Relaxed crystal structures

Mn4Ni8Ga3Ge (R-3m), relaxed in r2SCAN:
{"group": "R-3m", "cell": {"a": 4.08, "c": 39.99}, "sites": [["Mn", "6c", 0, 0, 0.1245], ["Mn", "6c", 0, 0, 0.3751], ["Ni", "6c", 0, 0, 0.0622], ["Ni", "6c", 0, 0, 0.187], ["Ni", "6c", 0, 0, 0.3125], ["Ni", "6c", 0, 0, 0.4376], ["Ga", "3a", 0, 0, 0], ["Ga", "6c", 0, 0, 0.2498], ["Ge", "3b", 0, 0, 0.5]]}

Co8Zn4Ga3Ge (C2/m), relaxed in r2SCAN:
{"group": "C2/m", "cell": {"a": 7.132, "b": 3.972, "c": 13.308, "beta": 97.48}, "sites": [["Co", "4i", 0.0632, 0, 0.1876], ["Co", "4i", 0.1857, 0, 0.5595], ["Co", "4i", 0.3121, 0, 0.9373], ["Co", "4i", 0.4397, 0, 0.3158], ["Zn", "4i", 0.1254, 0, 0.3721], ["Zn", "4i", 0.3757, 0, 0.1256], ["Ga", "2a", 0, 0, 0], ["Ga", "4i", 0.2487, 0, 0.7496], ["Ge", "2d", 0, 0.5, 0.5]]}

Co12Ga3Ge (R-3m), relaxed in r2SCAN:
{"group": "R-3m", "cell": {"a": 4.009, "c": 39.258}, "sites": [["Co", "6c", 0, 0, 0.124], ["Co", "6c", 0, 0, 0.3754], ["Co", "6c", 0, 0, 0.0623], ["Co", "6c", 0, 0, 0.1866], ["Co", "6c", 0, 0, 0.3124], ["Co", "6c", 0, 0, 0.4381], ["Ga", "3a", 0, 0, 0], ["Ga", "6c", 0, 0, 0.2493], ["Ge", "3b", 0, 0, 0.5]]}

Mn4Co8Ga3As (R-3m), relaxed in r2SCAN:
{"group": "R-3m", "cell": {"a": 4.02, "c": 39.371}, "sites": [["Mn", "6c", 0, 0, 0.1236], ["Mn", "6c", 0, 0, 0.3752], ["Co", "6c", 0, 0, 0.0623], ["Co", "6c", 0, 0, 0.1865], ["Co", "6c", 0, 0, 0.3126], ["Co", "6c", 0, 0, 0.4386], ["Ga", "3a", 0, 0, 0], ["Ga", "6c", 0, 0, 0.2502], ["As", "3b", 0, 0, 0.5]]}
